Relaxed structures from a DFT study of the C49 ZrSi2(001) / 7.3 Cl atoms per nm² / C49 ZrSi2(001) junction

They can include metastable forms and reference structures, such as a clean host or a free molecule. Learned potentials proposed many of the starting structures, and made any amorphous part.

The stack (Cl6Si88Zr44), relaxed in r2SCAN under constraints:
138
Lattice="9.2654 0 0 2.6603 8.8753 0 0 0 42" pbc="T T F"
Si 5.342 1.677 6.5
Zr 2.526 1.88 6.5
Si 8.811 1.96 6.5
Si 3.141 4.636 6.5
Zr 9.59 4.838 6.5
Si 6.609 4.919 6.5
Si 10.204 7.594 6.5
Zr 7.388 7.797 6.5
Si 4.408 7.877 6.5
Zr 0 0 8.333
Si 6.449 0.202 8.333
Si 10.044 2.878 8.333
Zr 7.064 2.958 8.333
Si 4.247 3.161 8.333
Si 7.842 5.836 8.333
Zr 4.862 5.917 8.333
Si 2.045 6.119 8.333
Si 5.64 8.795 8.333
Si 5.342 1.677 10.166
Zr 2.526 1.88 10.166
Si 8.811 1.96 10.166
Si 3.141 4.636 10.166
Zr 9.59 4.838 10.166
Si 6.609 4.919 10.166
Si 10.204 7.594 10.166
Zr 7.388 7.797 10.166
Si 4.408 7.877 10.166
Zr 0.005 0.01 12.026
Si 6.447 0.202 12.014
Si 10.04 2.876 12.005
Zr 7.073 2.968 12.007
Si 4.247 3.162 12.017
Si 7.839 5.832 12.008
Zr 4.878 5.921 12.023
Si 2.043 6.116 12.025
Si 5.643 8.801 11.999
Si 5.345 1.677 13.833
Zr 2.507 1.881 13.839
Si 3.146 4.632 13.834
Si 10.19 7.591 13.817
Zr 7.375 7.782 13.834
Si 4.431 7.893 13.843
Si 8.822 1.988 13.851
Zr 9.582 4.824 13.875
Si 6.634 4.92 13.859
Zr 0.006 0.002 15.647
Si 6.419 0.196 15.742
Si 10.034 2.826 15.719
Zr 7.073 2.963 15.728
Si 7.813 5.846 15.714
Zr 4.881 5.943 15.675
Si 5.609 8.79 15.713
Si 4.228 3.153 15.765
Si 2.043 6.103 15.771
Si 5.298 1.653 17.411
Si 10.12 7.548 17.406
Si 3.088 4.579 17.451
Zr 9.529 4.764 17.525
Zr 7.32 7.798 17.512
Zr 2.494 1.847 17.56
Si 8.868 2.068 17.649
Si 6.786 4.936 17.656
Si 4.5 8.011 17.732
Si 4.796 5.809 18.558
Si 11.73 8.801 18.573
Cl 7.487 7.779 20.125
Cl 9.623 4.682 20.213
Cl 2.368 2.01 20.271
Zr 5.639 6.46 21.226
Cl 7.921 1.427 21.316
Cl 5.29 3.948 21.34
Cl 3.122 6.807 21.356
Zr 9.915 2.86 21.98
Si 7.92 5.862 22.842
Si 5.701 8.83 22.83
Si 1.061 0.778 23.785
Si 8.106 3.752 23.843
Zr 7.523 1.005 23.907
Zr 5.245 3.943 23.92
Si 2.375 4.065 23.92
Si 5.933 6.701 23.921
Zr 3.09 6.843 23.921
Si 4.702 1.167 23.994
Si 9.542 7.124 24.001
Si 3.484 2.612 25.646
Zr 9.93 2.79 25.72
Si 6.956 2.884 25.737
Si 10.572 5.544 25.651
Si 8.377 8.531 25.697
Si 11.846 8.807 25.718
Si 4.734 5.815 25.771
Zr 7.732 5.755 25.787
Zr 5.533 8.707 25.779
Si 1.101 0.825 27.59
Zr 7.418 0.918 27.594
Si 4.589 1.119 27.617
Si 8.17 3.769 27.593
Zr 5.209 3.861 27.59
Si 2.376 4.065 27.601
Si 5.97 6.741 27.595
Zr 2.999 6.84 27.585
Si 9.457 7.032 27.619
Si 3.474 2.587 29.418
Zr 9.916 2.779 29.412
Si 6.95 2.867 29.435
Si 10.54 5.543 29.417
Zr 7.713 5.737 29.416
Si 4.745 5.827 29.43
Si 8.34 8.504 29.421
Zr 5.513 8.696 29.415
Si 11.812 8.788 29.434
Si 1.112 0.825 31.269
Zr 7.397 0.906 31.269
Si 4.581 1.108 31.269
Si 8.176 3.783 31.269
Zr 5.196 3.864 31.269
Si 2.379 4.066 31.269
Si 5.974 6.742 31.269
Zr 2.994 6.822 31.269
Si 9.443 7.025 31.269
Si 3.474 2.583 33.102
Zr 9.923 2.785 33.102
Si 6.943 2.866 33.102
Si 10.538 5.541 33.102
Zr 7.722 5.744 33.102
Si 4.741 5.824 33.102
Si 8.336 8.5 33.102
Zr 5.52 8.702 33.102
Si 11.805 8.783 33.102
Si 1.112 0.825 34.935
Zr 7.397 0.906 34.935
Si 4.581 1.108 34.935
Si 8.176 3.783 34.935
Zr 5.196 3.864 34.935
Si 2.379 4.066 34.935
Si 5.974 6.742 34.935
Zr 2.994 6.822 34.935
Si 9.443 7.025 34.935

The stack (Cl6Si88Zr44), relaxed in r2SCAN under constraints:
138
Lattice="9.2654 0 0 2.6603 8.8753 0 0 0 42" pbc="T T F"
Si 5.342 1.677 6.5
Zr 2.526 1.88 6.5
Si 8.811 1.96 6.5
Si 3.141 4.636 6.5
Zr 9.59 4.838 6.5
Si 6.609 4.919 6.5
Si 10.204 7.594 6.5
Zr 7.388 7.797 6.5
Si 4.408 7.877 6.5
Zr 0 0 8.333
Si 6.449 0.202 8.333
Si 10.044 2.878 8.333
Zr 7.064 2.958 8.333
Si 4.247 3.161 8.333
Si 7.842 5.836 8.333
Zr 4.862 5.917 8.333
Si 2.045 6.119 8.333
Si 5.64 8.795 8.333
Si 5.342 1.677 10.166
Zr 2.526 1.88 10.166
Si 8.811 1.96 10.166
Si 3.141 4.636 10.166
Zr 9.59 4.838 10.166
Si 6.609 4.919 10.166
Si 10.204 7.594 10.166
Zr 7.388 7.797 10.166
Si 4.408 7.877 10.166
Zr 0.009 0.008 12.012
Si 6.446 0.203 12.013
Si 10.041 2.873 12.009
Zr 7.076 2.963 12.025
Si 4.246 3.158 12.024
Si 7.838 5.836 11.998
Zr 4.869 5.925 12.021
Si 2.044 6.116 12.015
Si 5.637 8.797 12.003
Si 5.344 1.671 13.831
Si 3.135 4.638 13.822
Zr 9.576 4.823 13.833
Si 6.619 4.928 13.842
Si 10.196 7.589 13.816
Zr 7.37 7.794 13.834
Si 4.42 7.895 13.845
Zr 2.519 1.869 13.872
Si 8.828 1.957 13.862
Si 6.424 0.191 15.745
Si 10.014 2.884 15.714
Zr 7.071 2.969 15.669
Si 7.807 5.826 15.694
Zr 4.869 5.925 15.672
Si 2.02 6.103 15.74
Si 5.623 8.749 15.714
Zr 2.664 8.858 15.697
Si 4.24 3.149 15.794
Si 3.041 4.6 17.429
Si 10.172 7.582 17.39
Si 5.29 1.604 17.472
Zr 2.436 1.836 17.524
Zr 9.511 4.829 17.501
Zr 7.376 7.736 17.531
Si 8.916 1.925 17.633
Si 6.718 5.018 17.687
Si 4.45 8.033 17.652
Si 6.974 2.858 18.589
Si 4.682 5.868 18.57
Cl 2.415 1.944 20.109
Cl 9.57 4.981 20.137
Zr 9.252 2.561 20.222
Cl 7.312 7.654 20.199
Cl 7.605 0.978 21.319
Zr 5.323 6.531 21.296
Cl 5.215 4.028 21.409
Cl 2.913 6.923 21.379
Si 10.07 2.985 22.948
Si 5.69 8.799 22.928
Si 1.034 0.79 23.831
Si 8.063 3.826 23.866
Si 6.026 6.67 23.885
Zr 7.508 0.938 23.988
Si 4.714 1.175 24.048
Zr 5.312 3.975 23.994
Zr 3.073 6.935 24.015
Si 2.49 4.191 24.087
Si 9.509 7.092 24.126
Si 3.536 2.625 25.724
Zr 9.962 2.819 25.846
Si 7.041 2.908 25.805
Si 10.609 5.599 25.776
Zr 7.785 5.773 25.82
Si 4.791 5.892 25.804
Si 8.403 8.557 25.774
Zr 5.557 8.736 25.848
Si 11.874 8.852 25.825
Zr 5.255 3.906 27.647
Si 1.148 0.858 27.677
Zr 7.453 0.96 27.684
Si 4.632 1.145 27.688
Si 8.203 3.816 27.673
Si 2.425 4.114 27.696
Si 6.02 6.764 27.656
Zr 3.06 6.869 27.686
Si 9.495 7.073 27.702
Si 3.524 2.623 29.494
Zr 9.961 2.82 29.497
Si 6.991 2.907 29.515
Si 10.588 5.582 29.504
Zr 7.759 5.776 29.507
Si 4.795 5.863 29.509
Si 8.384 8.543 29.505
Zr 5.56 8.731 29.493
Si 11.856 8.823 29.52
Si 1.16 0.864 31.352
Zr 7.445 0.944 31.352
Si 4.629 1.147 31.352
Si 8.223 3.822 31.352
Zr 5.243 3.903 31.352
Si 2.427 4.105 31.352
Si 6.022 6.781 31.352
Zr 3.042 6.861 31.352
Si 9.491 7.064 31.352
Si 3.522 2.622 33.185
Zr 9.971 2.824 33.185
Si 6.991 2.905 33.185
Si 10.586 5.58 33.185
Zr 7.769 5.783 33.185
Si 4.789 5.863 33.185
Si 8.384 8.539 33.185
Zr 5.568 8.741 33.185
Si 11.853 8.822 33.185
Si 1.16 0.864 35.018
Zr 7.445 0.944 35.018
Si 4.629 1.147 35.018
Si 8.223 3.822 35.018
Zr 5.243 3.903 35.018
Si 2.427 4.105 35.018
Si 6.022 6.781 35.018
Zr 3.042 6.861 35.018
Si 9.491 7.064 35.018

The stack (Cl6Si88Zr44), relaxed in r2SCAN under constraints:
138
Lattice="9.2654 0 0 2.6603 8.8753 0 0 0 42" pbc="T T F"
Si 5.342 1.677 6.5
Zr 2.526 1.88 6.5
Si 8.811 1.96 6.5
Si 3.141 4.636 6.5
Zr 9.59 4.838 6.5
Si 6.609 4.919 6.5
Si 10.204 7.594 6.5
Zr 7.388 7.797 6.5
Si 4.408 7.877 6.5
Zr 0 0 8.333
Si 6.449 0.202 8.333
Si 10.044 2.878 8.333
Zr 7.064 2.958 8.333
Si 4.247 3.161 8.333
Si 7.842 5.836 8.333
Zr 4.862 5.917 8.333
Si 2.045 6.119 8.333
Si 5.64 8.795 8.333
Si 5.342 1.677 10.166
Zr 2.526 1.88 10.166
Si 8.811 1.96 10.166
Si 3.141 4.636 10.166
Zr 9.59 4.838 10.166
Si 6.609 4.919 10.166
Si 10.204 7.594 10.166
Zr 7.388 7.797 10.166
Si 4.408 7.877 10.166
Zr 0.011 0.005 12.026
Si 6.446 0.199 12.018
Si 10.041 2.877 12.007
Zr 7.072 2.967 12.027
Si 4.245 3.159 12.014
Si 7.833 5.837 12.004
Zr 4.871 5.924 12.015
Si 2.044 6.116 12.013
Si 5.636 8.787 12.005
Si 5.332 1.675 13.821
Zr 2.526 1.857 13.831
Si 8.818 1.965 13.849
Si 3.142 4.635 13.828
Zr 9.568 4.846 13.831
Si 10.201 7.582 13.822
Si 6.611 4.945 13.857
Zr 7.376 7.788 13.874
Si 4.433 7.87 13.856
Zr 0.008 0.001 15.657
Si 10.081 2.906 15.666
Zr 7.067 2.967 15.657
Si 7.819 5.783 15.727
Zr 4.861 5.917 15.749
Si 5.581 8.787 15.727
Si 6.43 0.189 15.754
Si 4.218 3.155 15.756
Si 2.03 6.093 15.757
Si 5.25 1.629 17.424
Si 3.104 4.607 17.429
Si 10.13 7.52 17.424
Zr 2.447 1.881 17.534
Si 8.86 1.996 17.505
Zr 9.567 4.762 17.535
Zr 7.319 7.746 17.507
Si 6.68 5.06 17.699
Si 4.563 7.904 17.698
Si 6.886 2.88 18.592
Si 11.798 8.727 18.592
Zr 9.144 2.208 20.126
Cl 2.371 1.912 20.179
Cl 9.578 4.68 20.18
Cl 7.749 8.064 20.159
Cl 7.702 1.134 21.798
Cl 5.873 4.518 21.777
Zr 6.307 6.99 21.83
Cl 3.815 7.286 21.778
Si 3.653 0.472 23.365
Si 8.566 6.318 23.366
Si 1.623 1.294 24.259
Si 8.771 4.138 24.258
Zr 5.884 4.436 24.422
Zr 3.739 7.318 24.423
Zr 8.132 1.452 24.451
Si 5.321 1.679 24.533
Si 3.082 4.591 24.528
Si 6.591 7.202 24.452
Si 10.202 7.57 24.533
Si 6.361 0.135 26.204
Si 0.605 0.412 26.23
Si 4.156 3.106 26.201
Zr 1.325 3.282 26.208
Si 7.633 3.416 26.23
Si 1.968 6.044 26.201
Zr 3.517 0.322 26.3
Zr 8.384 6.231 26.3
Si 5.371 6.292 26.291
Si 1.753 1.329 28.101
Zr 8.075 1.411 28.084
Si 5.25 1.616 28.135
Si 8.841 4.253 28.101
Zr 5.883 4.352 28.127
Si 3.044 4.563 28.129
Si 6.633 7.234 28.108
Zr 3.66 7.342 28.126
Si 10.119 7.523 28.136
Si 6.345 0.124 29.939
Zr 3.515 0.318 29.931
Si 4.141 3.082 29.944
Zr 1.315 3.275 29.942
Si 1.94 6.04 29.944
Zr 8.379 6.231 29.93
Si 0.549 0.411 29.952
Si 7.618 3.362 29.953
Si 5.411 6.322 29.951
Si 1.778 1.321 31.791
Zr 8.063 1.402 31.791
Si 5.247 1.604 31.791
Si 8.842 4.28 31.791
Zr 5.862 4.36 31.791
Si 3.045 4.563 31.791
Si 6.64 7.238 31.791
Zr 3.66 7.319 31.791
Si 10.109 7.521 31.791
Si 6.342 0.121 33.624
Zr 3.526 0.323 33.624
Si 0.546 0.404 33.624
Si 4.14 3.079 33.624
Zr 1.324 3.282 33.624
Si 7.609 3.362 33.624
Si 1.939 6.038 33.624
Zr 8.388 6.24 33.624
Si 5.408 6.321 33.624
Si 1.778 1.321 35.457
Zr 8.063 1.402 35.457
Si 5.247 1.604 35.457
Si 8.842 4.28 35.457
Zr 5.862 4.36 35.457
Si 3.045 4.563 35.457
Si 6.64 7.238 35.457
Zr 3.66 7.319 35.457
Si 10.109 7.521 35.457

The stack (Cl6Si88Zr44), relaxed in r2SCAN under constraints:
138
Lattice="9.2654 0 0 2.6603 8.8753 0 0 0 42" pbc="T T F"
Si 5.342 1.677 6.5
Zr 2.526 1.88 6.5
Si 8.811 1.96 6.5
Si 3.141 4.636 6.5
Zr 9.59 4.838 6.5
Si 6.609 4.919 6.5
Si 10.204 7.594 6.5
Zr 7.388 7.797 6.5
Si 4.408 7.877 6.5
Zr 0 0 8.333
Si 6.449 0.202 8.333
Si 10.044 2.878 8.333
Zr 7.064 2.958 8.333
Si 4.247 3.161 8.333
Si 7.842 5.836 8.333
Zr 4.862 5.917 8.333
Si 2.045 6.119 8.333
Si 5.64 8.795 8.333
Si 5.342 1.677 10.166
Zr 2.526 1.88 10.166
Si 8.811 1.96 10.166
Si 3.141 4.636 10.166
Zr 9.59 4.838 10.166
Si 6.609 4.919 10.166
Si 10.204 7.594 10.166
Zr 7.388 7.797 10.166
Si 4.408 7.877 10.166
Zr 0.009 0.006 12.025
Si 6.446 0.199 12.011
Si 10.038 2.882 12
Zr 7.07 2.965 12.018
Si 4.242 3.161 12.014
Si 7.839 5.826 12.007
Zr 4.873 5.922 12.029
Si 2.045 6.113 12.022
Si 5.635 8.793 12.003
Si 5.334 1.672 13.813
Zr 2.506 1.888 13.832
Si 8.82 1.982 13.842
Si 3.139 4.628 13.834
Si 10.195 7.592 13.818
Zr 7.383 7.775 13.827
Si 4.416 7.881 13.848
Zr 9.579 4.825 13.873
Si 6.626 4.912 13.863
Zr 9.268 0.014 15.649
Si 6.425 0.179 15.743
Si 10.015 2.83 15.721
Zr 7.059 2.934 15.712
Si 7.807 5.832 15.719
Zr 4.876 5.923 15.665
Si 5.668 8.826 15.666
Si 4.218 3.149 15.76
Si 2.032 6.104 15.789
Si 5.313 1.647 17.399
Si 10.117 7.563 17.44
Zr 2.497 1.811 17.544
Si 3.077 4.575 17.477
Zr 9.495 4.795 17.544
Zr 7.3 7.773 17.504
Si 4.449 7.941 17.527
Si 6.703 4.868 17.647
Si 8.853 2.103 17.665
Si 4.765 5.832 18.61
Si 11.754 8.833 18.598
Cl 2.554 1.815 20.116
Cl 9.498 4.898 20.128
Cl 7.392 7.97 20.137
Zr 7.042 5.444 20.204
Zr 4.698 8.195 20.195
Cl 5.41 3.828 21.263
Cl 2.936 6.804 21.339
Cl 7.358 0.877 21.423
Si 7.822 5.753 22.913
Si 5.525 8.76 22.893
Si 5.76 6.567 23.75
Si 0.88 0.748 23.827
Si 8.05 3.584 23.823
Zr 7.389 0.892 23.857
Zr 5.135 3.85 23.929
Si 4.546 1.118 24.025
Zr 2.975 6.75 23.955
Si 2.336 4.02 24.056
Si 9.464 6.994 24.059
Si 3.406 2.528 25.715
Zr 9.832 2.709 25.747
Si 6.872 2.85 25.742
Si 10.479 5.474 25.726
Si 8.261 8.445 25.678
Zr 7.621 5.67 25.793
Si 4.678 5.76 25.771
Zr 5.423 8.612 25.788
Si 11.77 8.709 25.751
Si 1.008 0.752 27.615
Zr 7.323 0.845 27.576
Si 4.494 1.045 27.639
Si 8.08 3.693 27.614
Zr 5.131 3.792 27.631
Si 2.294 3.995 27.642
Si 5.874 6.658 27.621
Zr 2.918 6.767 27.633
Si 9.366 6.953 27.646
Zr 7.63 5.662 29.445
Si 8.256 8.433 29.435
Zr 5.423 8.626 29.444
Si 3.39 2.51 29.453
Zr 9.83 2.707 29.456
Si 6.866 2.794 29.458
Si 10.453 5.472 29.453
Si 4.655 5.749 29.466
Si 11.723 8.717 29.457
Si 1.028 0.754 31.299
Zr 7.314 0.834 31.299
Si 4.497 1.037 31.299
Si 8.092 3.712 31.299
Zr 5.112 3.793 31.299
Si 2.295 3.995 31.299
Si 5.89 6.671 31.299
Zr 2.91 6.751 31.299
Si 9.359 6.954 31.299
Si 3.391 2.512 33.132
Zr 9.84 2.714 33.132
Si 6.859 2.795 33.132
Si 10.454 5.47 33.132
Zr 7.638 5.673 33.132
Si 4.658 5.753 33.132
Si 8.253 8.429 33.132
Zr 5.436 8.631 33.132
Si 11.721 8.712 33.132
Si 1.028 0.754 34.965
Zr 7.314 0.834 34.965
Si 4.497 1.037 34.965
Si 8.092 3.712 34.965
Zr 5.112 3.793 34.965
Si 2.295 3.995 34.965
Si 5.89 6.671 34.965
Zr 2.91 6.751 34.965
Si 9.359 6.954 34.965

The stack (Cl6Si88Zr44), relaxed in r2SCAN under constraints:
138
Lattice="9.2654 0 0 2.6603 8.8753 0 0 0 42" pbc="T T F"
Si 5.342 1.677 6.5
Zr 2.526 1.88 6.5
Si 8.811 1.96 6.5
Si 3.141 4.636 6.5
Zr 9.59 4.838 6.5
Si 6.609 4.919 6.5
Si 10.204 7.594 6.5
Zr 7.388 7.797 6.5
Si 4.408 7.877 6.5
Zr 0 0 8.333
Si 6.449 0.202 8.333
Si 10.044 2.878 8.333
Zr 7.064 2.958 8.333
Si 4.247 3.161 8.333
Si 7.842 5.836 8.333
Zr 4.862 5.917 8.333
Si 2.045 6.119 8.333
Si 5.64 8.795 8.333
Si 5.342 1.677 10.166
Zr 2.526 1.88 10.166
Si 8.811 1.96 10.166
Si 3.141 4.636 10.166
Zr 9.59 4.838 10.166
Si 6.609 4.919 10.166
Si 10.204 7.594 10.166
Zr 7.388 7.797 10.166
Si 4.408 7.877 10.166
Zr 0.011 0.005 12.023
Si 6.446 0.199 12.02
Si 10.042 2.879 12.006
Zr 7.071 2.968 12.026
Si 4.246 3.16 12.015
Si 7.833 5.836 12.005
Zr 4.871 5.923 12.016
Si 2.045 6.116 12.015
Si 5.636 8.787 12.004
Si 5.334 1.674 13.824
Zr 2.528 1.857 13.829
Si 8.815 1.964 13.843
Si 3.143 4.637 13.831
Zr 9.567 4.847 13.833
Si 10.2 7.583 13.824
Si 6.613 4.942 13.859
Zr 7.375 7.786 13.871
Si 4.43 7.871 13.853
Zr 0.002 0.008 15.653
Si 10.069 2.895 15.663
Zr 7.073 2.959 15.661
Si 7.82 5.787 15.733
Zr 4.86 5.915 15.747
Si 5.587 8.792 15.716
Si 6.425 0.185 15.761
Si 4.229 3.145 15.763
Si 2.027 6.103 15.765
Si 3.109 4.604 17.42
Si 5.265 1.614 17.452
Zr 2.451 1.88 17.526
Si 8.882 2.007 17.53
Zr 9.578 4.761 17.529
Si 10.119 7.536 17.452
Zr 7.29 7.733 17.521
Si 6.676 5.035 17.694
Si 4.534 7.906 17.657
Si 6.92 2.87 18.596
Si 11.811 8.749 18.584
Cl 2.445 1.848 20.116
Cl 9.6 4.74 20.114
Zr 9.222 2.237 20.229
Cl 7.184 7.835 20.223
Cl 7.48 0.857 21.415
Cl 5.212 3.839 21.391
Zr 5.699 6.241 21.425
Cl 3.277 6.807 21.385
Si 0.855 2.818 22.956
Si 7.892 5.846 22.996
Si 1.11 0.669 23.904
Si 8.099 3.674 23.868
Si 5.939 6.805 23.947
Zr 7.448 0.961 24.046
Zr 5.313 3.89 24.048
Zr 3.127 6.872 24.029
Si 2.505 4.102 24.095
Si 9.558 7.102 24.116
Si 4.651 1.129 24.167
Si 3.532 2.612 25.805
Si 10.594 5.547 25.766
Si 4.802 5.819 25.843
Si 8.398 8.519 25.822
Si 11.868 8.827 25.845
Zr 9.952 2.777 25.88
Si 7.008 2.881 25.867
Zr 7.76 5.735 25.893
Zr 5.557 8.73 25.865
Si 1.139 0.814 27.714
Zr 7.455 0.911 27.724
Si 4.629 1.118 27.745
Si 8.205 3.774 27.716
Zr 5.245 3.885 27.725
Si 2.423 4.066 27.732
Si 5.995 6.747 27.694
Zr 3.042 6.835 27.688
Si 9.483 7.034 27.731
Si 3.515 2.59 29.544
Zr 9.955 2.78 29.537
Si 10.579 5.548 29.535
Zr 7.749 5.743 29.531
Si 8.378 8.504 29.546
Zr 5.551 8.698 29.545
Si 6.986 2.87 29.561
Si 4.783 5.832 29.55
Si 11.848 8.784 29.555
Si 1.151 0.828 31.392
Zr 7.436 0.908 31.392
Si 4.62 1.111 31.392
Si 8.215 3.786 31.392
Zr 5.235 3.867 31.392
Si 2.418 4.069 31.392
Si 6.013 6.745 31.392
Zr 3.033 6.825 31.392
Si 9.482 7.028 31.392
Si 3.513 2.586 33.226
Zr 9.962 2.788 33.226
Si 6.982 2.869 33.226
Si 10.577 5.544 33.226
Zr 7.761 5.747 33.226
Si 4.781 5.827 33.226
Si 8.375 8.503 33.226
Zr 5.559 8.705 33.226
Si 11.844 8.786 33.226
Si 1.151 0.828 35.059
Zr 7.436 0.908 35.059
Si 4.62 1.111 35.059
Si 8.215 3.786 35.059
Zr 5.235 3.867 35.059
Si 2.418 4.069 35.059
Si 6.013 6.745 35.059
Zr 3.033 6.825 35.059
Si 9.482 7.028 35.059

The stack (Cl6Si88Zr44), relaxed in r2SCAN under constraints:
138
Lattice="9.2654 0 0 2.6603 8.8753 0 0 0 42" pbc="T T F"
Si 5.342 1.677 6.5
Zr 2.526 1.88 6.5
Si 8.811 1.96 6.5
Si 3.141 4.636 6.5
Zr 9.59 4.838 6.5
Si 6.609 4.919 6.5
Si 10.204 7.594 6.5
Zr 7.388 7.797 6.5
Si 4.408 7.877 6.5
Zr 0 0 8.333
Si 6.449 0.202 8.333
Si 10.044 2.878 8.333
Zr 7.064 2.958 8.333
Si 4.247 3.161 8.333
Si 7.842 5.836 8.333
Zr 4.862 5.917 8.333
Si 2.045 6.119 8.333
Si 5.64 8.795 8.333
Si 5.342 1.677 10.166
Zr 2.526 1.88 10.166
Si 8.811 1.96 10.166
Si 3.141 4.636 10.166
Zr 9.59 4.838 10.166
Si 6.609 4.919 10.166
Si 10.204 7.594 10.166
Zr 7.388 7.797 10.166
Si 4.408 7.877 10.166
Zr 0.009 0.007 12.008
Si 6.445 0.199 12.021
Si 10.042 2.879 12.011
Zr 7.077 2.962 12.027
Si 4.241 3.157 12.032
Si 7.848 5.841 11.993
Zr 4.869 5.928 12.028
Si 2.04 6.116 12.021
Si 5.64 8.795 12.011
Si 5.348 1.66 13.821
Si 3.126 4.648 13.823
Zr 9.567 4.826 13.845
Si 10.207 7.595 13.829
Zr 7.371 7.778 13.846
Zr 2.513 1.875 13.893
Si 8.84 1.957 13.852
Si 6.643 4.944 13.853
Si 4.411 7.906 13.852
Zr 7.097 2.951 15.638
Zr 4.865 5.955 15.645
Zr 0.005 0.005 15.738
Si 9.995 2.885 15.726
Si 5.634 8.755 15.717
Si 6.433 0.166 15.765
Si 4.252 3.172 15.772
Si 7.729 5.744 15.768
Si 2.005 6.107 15.77
Si 5.281 1.625 17.397
Si 3.071 4.601 17.419
Si 10.149 7.54 17.422
Zr 7.354 7.705 17.542
Zr 2.463 1.835 17.6
Zr 9.487 4.823 17.578
Si 8.958 1.975 17.66
Si 4.47 8.027 17.653
Si 6.967 2.871 18.477
Si 4.747 5.879 18.498
Si 6.952 5.192 18.873
Cl 2.528 1.858 20.027
Cl 7.353 8.053 20.14
Cl 9.76 4.505 20.259
Zr 7.58 3.601 21.155
Zr 5.625 6.469 21.168
Cl 7.421 1.054 21.311
Cl 5.007 3.853 21.342
Cl 3.079 6.796 21.323
Si 7.866 5.842 22.829
Si 5.622 8.843 22.825
Si 0.974 0.807 23.761
Si 8.157 3.7 23.794
Zr 7.475 0.979 23.882
Zr 5.222 3.93 23.939
Si 5.902 6.706 23.88
Zr 3.069 6.819 23.884
Si 4.642 1.165 23.991
Si 2.408 4.084 24.031
Si 9.537 7.08 23.965
Si 8.356 8.506 25.65
Si 3.496 2.588 25.685
Zr 9.939 2.773 25.705
Si 6.948 2.887 25.713
Si 10.557 5.557 25.671
Si 11.864 8.79 25.71
Zr 7.708 5.732 25.76
Si 4.715 5.809 25.763
Zr 5.509 8.69 25.78
Si 1.088 0.818 27.586
Zr 7.412 0.903 27.56
Si 4.582 1.113 27.612
Si 8.175 3.76 27.566
Zr 5.212 3.854 27.603
Si 2.38 4.064 27.614
Si 5.967 6.729 27.586
Zr 2.991 6.837 27.599
Si 9.447 7.018 27.599
Si 3.473 2.578 29.42
Zr 9.911 2.774 29.413
Si 6.952 2.857 29.422
Si 10.536 5.539 29.416
Zr 7.71 5.726 29.403
Si 4.742 5.819 29.427
Si 8.338 8.494 29.409
Zr 5.509 8.689 29.407
Si 11.804 8.781 29.428
Si 1.11 0.818 31.264
Zr 7.395 0.898 31.264
Si 4.578 1.101 31.264
Si 8.173 3.776 31.264
Zr 5.193 3.857 31.264
Si 2.377 4.059 31.264
Si 5.972 6.735 31.264
Zr 2.991 6.815 31.264
Si 9.44 7.018 31.264
Si 3.472 2.576 33.097
Zr 9.921 2.778 33.097
Si 6.941 2.859 33.097
Si 10.536 5.534 33.097
Zr 7.719 5.737 33.097
Si 4.739 5.817 33.097
Si 8.334 8.493 33.097
Zr 5.518 8.695 33.097
Si 11.803 8.776 33.097
Si 1.11 0.818 34.93
Zr 7.395 0.898 34.93
Si 4.578 1.101 34.93
Si 8.173 3.776 34.93
Zr 5.193 3.857 34.93
Si 2.377 4.059 34.93
Si 5.972 6.735 34.93
Zr 2.991 6.815 34.93
Si 9.44 7.018 34.93
